Relaxed structures from a DFT study of an O vacancy near the interface of amorphous HfO2 on amorphous InGa3Zn2O8

They can include metastable forms and reference structures, such as a clean host or a free molecule. Learned potentials proposed many of the starting structures, and made any amorphous part.

A reaction's end (Ga30H2Hf40In10O159Zn20), relaxed in r2SCAN:
261
Lattice="11 0 0 0 11 0 0 0 25.96" pbc="T T T"
O 6.283 8.405 0.007
Ga 0.907 4.878 0.165
O 0.634 1.359 0.379
Ga 1.71 9.195 0.424
O 4.298 10.993 0.646
O 4.521 5.719 0.71
O 10.374 5.885 0.89
O 3.458 8.456 0.9
Zn 4.827 1.869 0.976
In 9.792 2.452 1.102
O 0.083 8.301 1.159
O 7.794 9.935 1.253
Zn 7.349 0.83 1.696
O 1.843 5.54 1.666
O 7.16 5.789 1.723
Zn 7.027 7.929 1.779
In 9.773 9.76 1.939
O 1.261 10.366 1.911
Ga 1.469 1.257 2.098
O 6.261 2.599 2.148
Zn 5.7 4.524 2.076
Ga 4.487 9.756 2.062
O 3.209 2.028 2.17
Ga 0.502 6.787 2.304
O 0.64 3.012 2.391
In 3.496 6.738 2.434
O 9.371 0.856 2.47
O 8.841 7.685 2.482
O 8.957 3.743 2.583
Ga 8.838 5.644 2.637
Zn 2.623 3.825 2.711
O 5.838 0.03 2.924
O 5.234 8.047 2.855
O 1.78 7.853 3.11
O 4.239 4.882 3.376
Zn 7.587 2.868 3.63
O 10.589 5.794 3.555
O 3.482 10.142 3.568
Zn 4.123 1.025 3.688
Ga 1.646 9.669 3.688
Ga 0.143 4.055 3.868
O 10.2 9.629 4.042
O 1.194 0.711 4.058
O 8.215 5.968 4.426
In 10.097 0.774 4.509
Ga 6.729 10.645 4.468
O 1.88 4.281 4.567
In 8.951 7.949 4.584
Ga 5.382 7.86 4.724
O 7.019 8.882 4.777
O 8.021 0.955 4.937
O 3.468 6.884 4.889
O 10.251 2.94 5.033
O 6.603 3.509 5.114
O 3.677 1.998 5.232
Ga 3.461 5.028 5.168
Ga 7.165 5.141 5.62
O 1.606 9.283 5.551
O 5.871 6.418 5.733
O 5.836 0.268 5.958
In 1.908 1.26 5.997
Ga 2.733 8.003 6.135
Zn 5.056 2.867 6.186
O 4.54 8.677 6.369
O 9.716 7.902 6.507
O 10.825 0.329 6.56
Zn 0.005 9.323 6.642
Ga 7.45 1.106 6.758
Ga 10.441 3.387 6.801
O 4.075 4.506 6.848
Ga 4.728 10.377 7.097
O 1.067 2.666 7.304
O 10.508 5.133 7.308
O 7.9 5.178 7.336
O 3.017 0.016 7.377
Zn 5.639 7.238 7.422
O 6.311 2.309 7.589
O 9.088 2.303 7.574
Ga 9.103 6.595 7.644
O 2.012 7.417 7.717
O 8.305 10.748 7.777
Ga 9.926 0.61 8.209
O 7.385 7.64 8.246
Zn 0.911 5.865 8.284
O 5.768 10.398 8.599
In 7.691 3.579 8.701
O 0.378 9.819 8.651
Ga 4.207 4.649 8.784
O 4.535 6.638 8.892
Ga 7.434 9.418 8.854
Ga 2.185 10.334 8.884
Zn 1.762 2.651 9.018
Zn 5.464 1.504 9.18
O 3.764 2.853 9.152
O 10.194 6.891 9.226
Ga 2.839 7.381 9.449
O 6.002 4.603 9.617
O 2.355 5.455 9.602
O 3.451 9.171 9.56
O 1.944 0.768 9.967
O 9.909 1.001 10.043
Ga 10.711 8.689 10.007
O 7.171 2.025 10.1
O 8.936 9.33 10.131
In 6.324 6.635 10.183
O 8.865 4.15 10.464
O 6.416 8.835 10.488
O 1.332 7.842 10.6
Ga 9.551 5.867 10.693
Ga 4.846 9.874 10.677
O 4.832 0.694 10.789
O 1.133 3.136 10.764
Ga 8.31 0.913 11.021
Zn 0.49 0.447 11.146
In 3.31 1.996 11.203
O 8.142 6.855 11.193
Ga 1.843 4.804 11.412
Zn 7.207 3.457 11.553
O 3.541 4.026 11.692
O 10.979 5.324 11.693
Ga 7.946 8.798 11.691
O 5.077 6.692 11.864
O 0.082 9.612 11.859
In 10.265 3.142 12.017
O 7.693 10.671 12.224
O 4.489 9.358 12.391
O 8.344 2.094 12.508
Ga 4.733 5.071 12.521
Ga 1.136 8.053 12.493
O 10.979 1.295 12.826
O 2.109 6.337 12.822
O 2.815 0.949 12.933
O 6.239 4.136 12.977
Zn 5.684 8.061 13.192
O 1.288 3.732 13.335
O 10.584 7.416 13.4
O 7.586 8.242 13.387
Zn 10.37 10.408 13.472
Zn 3.452 10.229 13.642
O 9.709 4.201 13.81
Hf 0.248 5.531 13.868
Hf 7.415 0.808 14.087
Hf 1.56 1.952 14.098
O 2.098 8.632 14.069
O 4.298 5.255 14.371
Zn 8.918 7.457 14.535
O 5.728 2.034 14.699
Hf 3.176 6.936 14.707
O 8.922 10.678 14.74
Hf 5.738 4.029 15.038
O 4.915 7.957 14.974
O 0.534 10.802 15.056
O 8.467 2.142 15.336
O 6.117 10.623 15.272
O 1.66 5.681 15.363
O 3.033 2.457 15.497
O 3.302 10.587 15.54
O 7.33 5.074 15.588
O 10.069 5.964 15.612
O 0.403 2.202 15.761
Hf 9.133 4.095 15.803
Hf 9.943 0.857 16.104
Hf 4.6 1.006 16.105
O 7.946 7.89 16.16
Hf 1.568 9.473 16.162
Hf 6.165 8.87 16.426
O 2.7 7.681 16.605
O 10.993 8.123 16.701
O 5.408 3.95 17.025
Hf 1.831 3.004 17.148
O 10.96 4.133 17.052
Hf 0.685 6.222 17.075
O 5.473 7.19 17.549
O 10.13 10.396 17.502
O 5.943 1.213 17.606
O 8.438 4.282 17.717
Hf 9.137 8.507 17.739
Hf 6.853 5.642 17.796
O 9.522 1.848 17.878
O 3.494 1.886 17.892
O 7.496 9.716 17.891
O 2.163 10.093 17.913
O 2.189 4.841 18.006
O 4.947 9.711 17.95
Hf 3.686 8.084 18.438
O 1.048 1.789 18.564
O 8.243 6.859 18.677
Hf 5.277 2.856 18.797
Hf 10.052 3.667 18.893
O 10.756 5.782 18.903
O 1.657 7.522 18.984
Hf 6.401 10.95 19.203
Hf 10.073 0.437 19.251
Hf 2.666 0.517 19.322
O 6.076 4.784 19.414
O 10.142 8.447 19.54
O 3.839 6.461 19.679
O 6.918 2.106 19.782
Hf 1.79 5.636 19.912
O 4.624 0.933 19.99
O 3.235 9.392 20.134
O 8.359 10.814 20.107
O 0.769 10.797 20.188
O 0.737 3.923 20.306
O 8.863 4.548 20.266
O 4.185 3.452 20.425
Hf 9.47 6.52 20.446
O 9.858 2.105 20.451
Hf 0.97 8.777 20.516
O 6.126 9.757 20.932
O 2.365 1.616 21.142
Hf 4.77 5.327 21.177
Hf 7.629 3.257 21.275
O 0.428 6.802 21.276
O 8.041 7.692 21.3
Hf 0.564 2.327 21.52
O 2.668 5.609 21.752
Hf 8.07 9.634 21.782
Hf 4.371 9.059 21.881
O 10.263 9.44 21.921
Hf 4.226 2.014 22
O 6.662 4.914 21.97
O 5.294 7.19 22.025
O 2.199 8.511 22.247
O 6.252 2.141 22.489
O 9.143 5.751 22.478
O 4.238 10.97 22.536
O 8.744 2.828 22.909
O 4.279 3.972 22.884
Hf 7.261 6.68 22.963
O 0.517 3.513 23.113
Hf 1.701 6.753 23.08
O 0.381 0.998 23.212
O 8.654 10.832 23.418
O 7.196 8.719 23.471
H 0.053 8.152 23.714
Hf 10.628 10.216 23.667
Hf 9.693 4.393 23.846
O 3.185 1.734 24.016
O 4.256 8.923 24.025
O 3.219 6.297 24.323
Hf 7.151 2.187 24.389
O 0.347 5.847 24.428
O 5.868 5.969 24.483
Hf 3.885 10.856 24.574
O 6.107 0.304 24.69
Hf 1.285 2.185 24.663
Hf 4.191 4.457 24.782
O 8.555 6.653 24.769
O 1.858 10.358 24.901
O 8.057 3.956 25.007
Hf 7.527 9.945 25.119
H 1.462 7.885 25.263
O 9.655 9.39 25.296
O 5.479 2.983 25.394
Hf 4.643 7.444 25.354
Hf 10.287 7.393 25.392
O 10.704 3.535 25.512
O 2.354 3.839 25.454
Zn 7.287 5.502 25.82
O 8.264 1.313 25.882

A reaction's end (Ga30H2Hf40In10O159Zn20), relaxed in r2SCAN under constraints:
261
Lattice="11 0 0 0 11 0 0 0 25.96" pbc="T T T"
O 6.193 8.427 0.037
Ga 0.88 4.818 0.188
Ga 1.761 9.22 0.314
O 0.58 1.334 0.402
O 4.501 5.705 0.742
O 4.329 10.969 0.656
O 10.248 5.82 0.917
O 0.238 8.199 0.924
O 3.422 8.433 0.921
Zn 4.844 1.849 0.989
In 9.773 2.428 1.103
O 7.813 9.891 1.273
O 1.805 5.531 1.65
Zn 7.362 0.787 1.728
O 7.158 5.786 1.708
Zn 7.053 7.903 1.764
In 9.866 9.736 1.846
O 1.171 10.321 1.874
Ga 1.447 1.227 2.102
Zn 5.689 4.527 2.1
Ga 4.486 9.724 2.059
O 3.193 1.989 2.16
O 6.252 2.59 2.157
Ga 0.471 6.771 2.255
O 0.641 3.011 2.385
O 8.945 7.697 2.388
O 9.367 0.816 2.462
Ga 8.873 5.602 2.547
In 3.458 6.728 2.461
O 8.939 3.703 2.571
Zn 2.62 3.789 2.714
O 5.834 0.002 2.941
O 5.232 8.025 2.853
O 1.71 7.819 3.129
O 4.216 4.859 3.382
O 10.587 5.778 3.548
O 3.423 10.12 3.52
Zn 7.578 2.844 3.631
Zn 4.102 0.982 3.682
Ga 1.577 9.633 3.677
Ga 0.15 4.046 3.872
O 1.189 0.702 4.039
O 10.294 9.591 3.978
O 8.182 5.987 4.33
In 10.098 0.749 4.49
In 9.025 7.915 4.513
Ga 6.748 10.614 4.469
O 1.881 4.251 4.578
Ga 5.427 7.843 4.711
O 7.076 8.849 4.732
O 8.031 0.935 4.934
O 3.465 6.872 4.879
O 10.251 2.925 5.026
O 6.61 3.509 5.11
O 3.689 1.949 5.239
Ga 3.452 5.019 5.173
Ga 7.195 5.146 5.574
O 1.628 9.296 5.56
O 5.877 6.397 5.726
O 5.864 0.229 5.966
In 1.911 1.213 5.992
Ga 2.753 8.005 6.124
Zn 5.06 2.86 6.173
O 4.568 8.664 6.351
O 10.818 0.299 6.54
O 9.736 7.877 6.466
Zn 0.023 9.295 6.649
Ga 7.461 1.091 6.758
Ga 10.455 3.366 6.793
O 4.073 4.492 6.847
Ga 4.742 10.358 7.104
O 1.065 2.615 7.308
O 10.531 5.112 7.302
O 7.927 5.17 7.295
O 3.034 0 7.388
Zn 5.657 7.218 7.415
O 6.316 2.297 7.579
O 9.095 2.288 7.565
Ga 9.12 6.588 7.625
O 2.029 7.415 7.711
O 8.314 10.734 7.781
Ga 9.937 0.596 8.203
O 7.401 7.628 8.243
Zn 0.927 5.861 8.276
O 5.775 10.383 8.612
In 7.702 3.578 8.681
O 0.387 9.817 8.651
Ga 4.218 4.647 8.78
O 4.547 6.633 8.887
Ga 7.447 9.406 8.858
Ga 2.196 10.329 8.895
Zn 1.77 2.646 9.018
Zn 5.47 1.508 9.179
O 3.772 2.855 9.159
O 10.205 6.887 9.21
Ga 2.849 7.376 9.448
O 6.021 4.604 9.602
O 2.364 5.458 9.606
O 3.459 9.163 9.571
O 1.953 0.765 9.974
O 9.915 0.994 10.037
Ga 10.721 8.686 10.009
O 7.179 2.031 10.093
O 8.95 9.319 10.134
In 6.336 6.633 10.186
O 8.874 4.152 10.451
O 6.431 8.83 10.495
O 1.335 7.84 10.604
Ga 9.562 5.866 10.682
Ga 4.862 9.875 10.674
O 4.839 0.697 10.788
O 1.139 3.137 10.764
Ga 8.318 0.923 11.02
Zn 0.492 0.453 11.148
In 3.315 1.998 11.209
O 8.156 6.852 11.197
Ga 1.847 4.804 11.417
Zn 7.208 3.469 11.54
O 3.546 4.03 11.699
O 10.982 5.327 11.699
Ga 7.961 8.798 11.698
O 5.083 6.695 11.862
O 0.091 9.617 11.869
In 10.268 3.154 12.027
O 7.715 10.675 12.226
O 4.503 9.366 12.391
O 8.345 2.107 12.506
Ga 4.736 5.077 12.527
Ga 1.139 8.057 12.5
O 10.98 1.304 12.827
O 2.114 6.342 12.834
O 2.818 0.958 12.943
O 6.251 4.15 12.976
Zn 5.69 8.064 13.193
O 1.29 3.736 13.339
O 10.591 7.42 13.412
O 7.593 8.242 13.394
Zn 10.37 10.422 13.475
Zn 3.461 10.235 13.639
O 9.716 4.208 13.829
Hf 0.257 5.537 13.882
Hf 7.421 0.823 14.092
Hf 1.558 1.955 14.111
O 2.103 8.638 14.076
O 4.31 5.266 14.378
Zn 8.923 7.458 14.547
O 5.732 2.052 14.704
Hf 3.179 6.942 14.719
O 8.928 10.696 14.748
Hf 5.759 4.046 15.042
O 4.92 7.964 14.978
O 0.539 10.829 15.061
O 8.466 2.157 15.346
O 6.121 10.636 15.269
O 1.667 5.687 15.382
O 3.029 2.469 15.502
O 3.306 10.596 15.536
O 7.349 5.087 15.603
O 10.08 5.975 15.627
O 0.397 2.234 15.773
Hf 9.147 4.105 15.824
Hf 9.945 0.877 16.116
Hf 4.595 1.022 16.102
O 7.954 7.903 16.172
Hf 1.57 9.488 16.16
Hf 6.17 8.883 16.424
O 2.702 7.697 16.618
O 10.996 8.141 16.724
O 5.41 3.982 17.029
O 10.965 4.158 17.079
Hf 0.694 6.237 17.101
Hf 1.837 3.039 17.16
O 10.121 10.416 17.514
O 5.944 1.237 17.598
O 5.481 7.213 17.56
O 8.447 4.305 17.744
Hf 6.861 5.662 17.817
Hf 9.14 8.52 17.756
O 3.497 1.907 17.888
O 9.528 1.872 17.888
O 4.941 9.735 17.939
O 7.494 9.73 17.894
O 2.149 10.134 17.903
O 2.186 4.872 18.036
Hf 3.69 8.103 18.445
O 1.061 1.835 18.586
O 8.246 6.881 18.702
Hf 5.271 2.883 18.793
Hf 10.06 3.695 18.914
O 10.75 5.819 18.927
O 1.657 7.559 19.009
Hf 6.385 10.969 19.186
Hf 2.662 0.538 19.317
Hf 10.047 0.451 19.268
O 6.097 4.792 19.433
O 10.122 8.489 19.58
O 3.847 6.487 19.686
O 6.914 2.133 19.772
O 4.624 0.956 19.98
Hf 1.789 5.687 19.965
O 3.222 9.426 20.123
O 8.328 10.838 20.119
O 0.749 10.822 20.201
O 0.744 3.964 20.331
O 8.888 4.578 20.321
O 9.877 2.128 20.447
O 4.176 3.479 20.421
Hf 9.476 6.553 20.487
Hf 0.971 8.806 20.535
O 6.091 9.746 20.899
O 2.376 1.612 21.149
Hf 4.737 5.354 21.209
Hf 7.599 3.291 21.26
O 0.417 6.847 21.307
O 8.015 7.689 21.326
Hf 0.592 2.354 21.504
O 2.673 5.705 21.786
Hf 7.985 9.631 21.768
Hf 4.327 9.065 21.89
Hf 4.235 2.028 21.988
O 6.646 4.934 21.99
O 10.183 9.495 21.991
O 5.279 7.21 22.055
O 2.19 8.565 22.242
O 6.256 2.152 22.484
O 4.259 10.978 22.522
O 9.142 5.788 22.588
O 8.76 2.808 22.86
O 4.265 3.974 22.872
Hf 7.215 6.683 23.001
O 0.577 3.515 23.122
O 0.342 1.051 23.211
Hf 1.677 6.857 23.205
O 8.511 10.945 23.418
O 7.163 8.746 23.477
H 10.949 7.84 23.686
Hf 10.413 10.395 23.671
Hf 9.739 4.307 23.804
O 3.24 1.771 24
O 4.241 8.933 24.036
Hf 7.176 2.149 24.37
O 3.207 6.205 24.351
O 5.81 5.937 24.494
O 0.354 5.831 24.553
Hf 3.943 10.885 24.567
O 6.087 0.311 24.701
Hf 1.329 2.118 24.698
Hf 4.165 4.398 24.784
H 1.897 8.075 24.817
O 8.34 6.732 24.86
O 1.92 10.54 24.948
O 8.088 3.924 24.978
Hf 7.452 9.915 25.167
O 9.597 9.38 25.28
O 5.517 2.969 25.395
Hf 10.11 7.31 25.365
Hf 4.571 7.412 25.362
O 10.701 3.478 25.496
O 2.348 3.768 25.514
Zn 7.2 5.386 25.816
O 8.255 1.272 25.893

A reaction's end (Ga30H2Hf40In10O159Zn20), relaxed in r2SCAN:
261
Lattice="11 0 0 0 11 0 0 0 25.96" pbc="T T T"
Ga 0.93 4.955 0.142
O 0.683 1.31 0.257
Ga 1.773 9.25 0.477
O 4.216 0.016 0.611
O 4.447 5.802 0.622
O 0.68 7.79 0.581
O 3.476 8.489 0.809
Zn 4.811 1.899 1.03
In 9.693 2.528 1.04
O 10.271 5.659 1.022
O 7.66 9.954 1.317
Zn 7.296 0.841 1.731
O 1.851 5.447 1.696
O 7.109 5.74 1.805
O 9.048 7.721 1.752
Zn 7.008 7.897 1.764
In 9.739 9.906 1.792
O 0.986 10.293 1.828
Ga 4.468 9.763 2.033
Ga 1.386 1.254 2.058
O 3.145 2.004 2.134
O 6.338 2.517 2.165
O 0.56 2.975 2.335
Ga 0.574 6.721 2.285
O 9.332 0.932 2.442
In 3.528 6.7 2.395
Ga 8.884 5.593 2.543
O 8.98 3.728 2.651
Zn 2.596 3.779 2.719
Zn 5.938 4.374 2.737
O 5.214 8.055 2.813
O 5.718 0.013 2.94
O 1.767 7.878 3.015
O 4.183 4.86 3.388
O 3.321 10.151 3.421
O 10.579 5.849 3.577
Zn 4.033 0.981 3.682
Ga 1.517 9.646 3.678
Zn 7.794 2.673 3.759
Ga 0.069 4.034 3.823
O 10.228 9.573 3.863
O 1.17 0.692 3.992
O 8.155 6.189 4.221
Ga 6.712 10.653 4.429
In 10.108 0.752 4.525
O 1.81 4.228 4.54
In 9.065 8 4.602
O 7.093 8.888 4.616
Ga 5.414 7.901 4.686
O 6.521 3.74 4.779
O 8.011 0.984 4.919
O 3.413 6.873 4.861
O 10.175 2.955 5.029
O 3.698 2.012 5.205
Ga 3.361 5.031 5.17
Ga 7.228 5.26 5.503
O 1.561 9.256 5.525
O 5.891 6.473 5.7
O 5.866 0.231 5.956
In 1.919 1.281 5.987
Zn 5.099 2.958 6.08
Ga 2.733 8.012 6.118
O 4.547 8.696 6.311
O 10.843 0.335 6.547
O 9.738 7.948 6.541
Ga 7.445 1.058 6.788
Ga 10.454 3.416 6.798
O 4.07 4.53 6.818
Zn 0.065 9.329 6.757
Ga 4.727 10.377 7.101
O 7.935 5.187 7.209
O 1.089 2.707 7.285
O 10.52 5.171 7.295
O 3.013 0.014 7.368
Zn 5.64 7.25 7.405
O 6.338 2.376 7.48
O 9.121 2.321 7.591
Ga 9.115 6.614 7.648
O 2.008 7.481 7.727
O 8.347 10.748 7.794
Ga 9.957 0.648 8.234
Zn 0.92 5.903 8.28
O 7.39 7.639 8.256
O 5.798 10.444 8.581
In 7.71 3.62 8.651
O 0.387 9.88 8.698
Ga 4.213 4.67 8.757
O 4.54 6.66 8.88
Ga 7.449 9.427 8.866
Ga 2.211 10.37 8.91
Zn 1.759 2.667 9.015
Zn 5.461 1.546 9.124
O 3.779 2.869 9.137
O 10.202 6.922 9.236
Ga 2.851 7.415 9.453
O 6.023 4.626 9.593
O 2.359 5.489 9.596
O 3.481 9.203 9.579
O 1.967 0.802 9.999
O 7.171 2.047 10.043
Ga 10.717 8.716 10.031
O 9.908 1.045 10.089
In 6.329 6.661 10.178
O 8.943 9.354 10.16
O 8.858 4.177 10.459
O 6.42 8.862 10.495
O 1.348 7.887 10.613
Ga 9.545 5.896 10.688
Ga 4.864 9.91 10.701
O 4.875 0.73 10.778
O 1.118 3.165 10.761
Ga 8.274 0.929 11.008
Zn 0.496 0.488 11.171
In 3.352 2.026 11.19
O 8.139 6.877 11.221
Ga 1.839 4.834 11.386
Zn 7.173 3.48 11.503
O 3.541 4.063 11.67
O 10.983 5.364 11.688
Ga 7.946 8.813 11.707
O 5.094 6.73 11.876
O 0.103 9.658 11.885
In 10.242 3.144 11.97
O 7.677 10.694 12.239
O 4.506 9.406 12.421
O 8.311 2.116 12.5
Ga 4.732 5.103 12.503
Ga 1.153 8.101 12.504
O 2.118 6.394 12.824
O 0.006 1.339 12.881
O 2.859 1.018 12.957
O 6.213 4.126 12.966
Zn 5.687 8.092 13.215
O 1.334 3.808 13.329
O 10.596 7.47 13.421
O 7.587 8.281 13.417
Zn 10.364 10.431 13.487
Zn 3.456 10.279 13.655
O 9.733 4.202 13.79
Hf 0.245 5.57 13.832
Hf 7.421 0.829 14.079
Hf 1.601 2.048 14.078
O 2.118 8.672 14.099
O 4.284 5.277 14.357
Zn 8.934 7.532 14.556
O 5.742 2.037 14.703
Hf 3.18 6.959 14.703
O 8.901 10.693 14.761
Hf 5.699 4.032 15.017
O 4.92 7.983 15.004
O 0.453 10.701 15.117
O 8.504 2.159 15.341
O 1.647 5.717 15.332
O 6.114 10.637 15.315
O 3.078 2.527 15.52
O 7.288 5.096 15.561
O 10.052 5.99 15.591
O 3.286 10.643 15.559
Hf 9.091 4.131 15.747
O 0.493 2.107 15.789
Hf 9.948 0.843 16.128
Hf 4.618 1.024 16.117
O 7.963 7.92 16.207
Hf 1.588 9.466 16.168
Hf 6.176 8.885 16.458
O 2.693 7.669 16.622
O 10.982 8.134 16.753
O 5.421 3.922 17.019
O 10.94 4.101 17.002
Hf 0.643 6.216 17.019
Hf 1.84 2.97 17.161
O 5.457 7.194 17.55
O 5.955 1.181 17.642
O 10.103 10.404 17.571
O 8.418 4.3 17.68
Hf 6.833 5.66 17.775
Hf 9.15 8.514 17.809
O 9.519 1.846 17.914
O 3.501 1.878 17.922
O 2.234 10.062 17.931
O 2.177 4.849 17.957
O 4.969 9.696 18.031
O 7.5 9.713 17.963
Hf 3.663 8.115 18.445
O 1.047 1.726 18.583
O 8.216 6.86 18.703
Hf 5.306 2.835 18.784
Hf 10.01 3.671 18.84
O 10.722 5.807 18.845
O 1.645 7.558 19.032
Hf 10.114 0.457 19.298
Hf 6.421 10.939 19.262
Hf 2.656 0.488 19.353
O 6.043 4.8 19.387
O 3.834 6.482 19.696
O 10.117 8.461 19.666
O 6.94 2.084 19.799
Hf 1.796 5.653 19.819
O 4.626 0.894 20.024
O 0.716 3.942 20.185
O 8.829 4.527 20.238
O 3.201 9.382 20.21
O 0.785 10.74 20.212
O 8.412 10.806 20.198
O 4.239 3.399 20.425
Hf 9.456 6.484 20.431
O 9.85 2.137 20.522
Hf 0.983 8.744 20.633
O 6.173 9.742 21.044
Hf 4.789 5.276 21.129
O 2.337 1.668 21.164
Hf 7.683 3.2 21.305
O 0.403 6.704 21.265
O 8.077 7.676 21.342
Hf 0.577 2.491 21.526
O 2.669 5.381 21.647
Hf 8.097 9.602 21.839
Hf 4.359 8.993 21.901
Hf 4.239 1.978 21.988
O 6.675 4.854 21.952
O 5.325 7.134 22.043
O 10.519 9.424 22.21
O 2.237 8.216 22.277
O 6.275 2.08 22.492
O 9.141 5.705 22.464
O 4.16 10.932 22.506
O 4.299 3.927 22.894
O 8.697 2.889 23.038
Hf 1.684 6.421 22.984
Hf 7.244 6.611 22.958
O 0.543 3.746 23.086
O 0.327 1.17 23.237
H 9.88 7.257 23.462
O 8.653 10.828 23.468
H 10.111 7.965 23.574
O 7.34 8.633 23.56
Hf 10.667 10.426 23.852
O 3.161 1.69 24.039
Hf 9.605 4.462 24
O 4.27 8.916 23.993
O 3.196 6.302 24.258
Hf 7.143 2.113 24.41
O 5.863 5.878 24.472
Hf 3.88 10.829 24.548
O 6.02 0.249 24.637
O 0.268 5.991 24.572
Hf 1.312 2.317 24.652
Hf 4.23 4.456 24.788
O 8.464 6.224 24.787
O 1.716 10.096 24.783
Hf 7.487 9.981 25.171
O 8.147 3.706 25.345
Hf 4.656 7.42 25.324
O 5.493 2.964 25.395
O 2.374 3.913 25.429
O 10.762 3.545 25.502
O 9.693 9.382 25.468
O 8.236 1.081 25.806
Hf 9.862 7.29 25.797
Zn 7.056 5.195 25.945
O 6.314 8.357 25.925
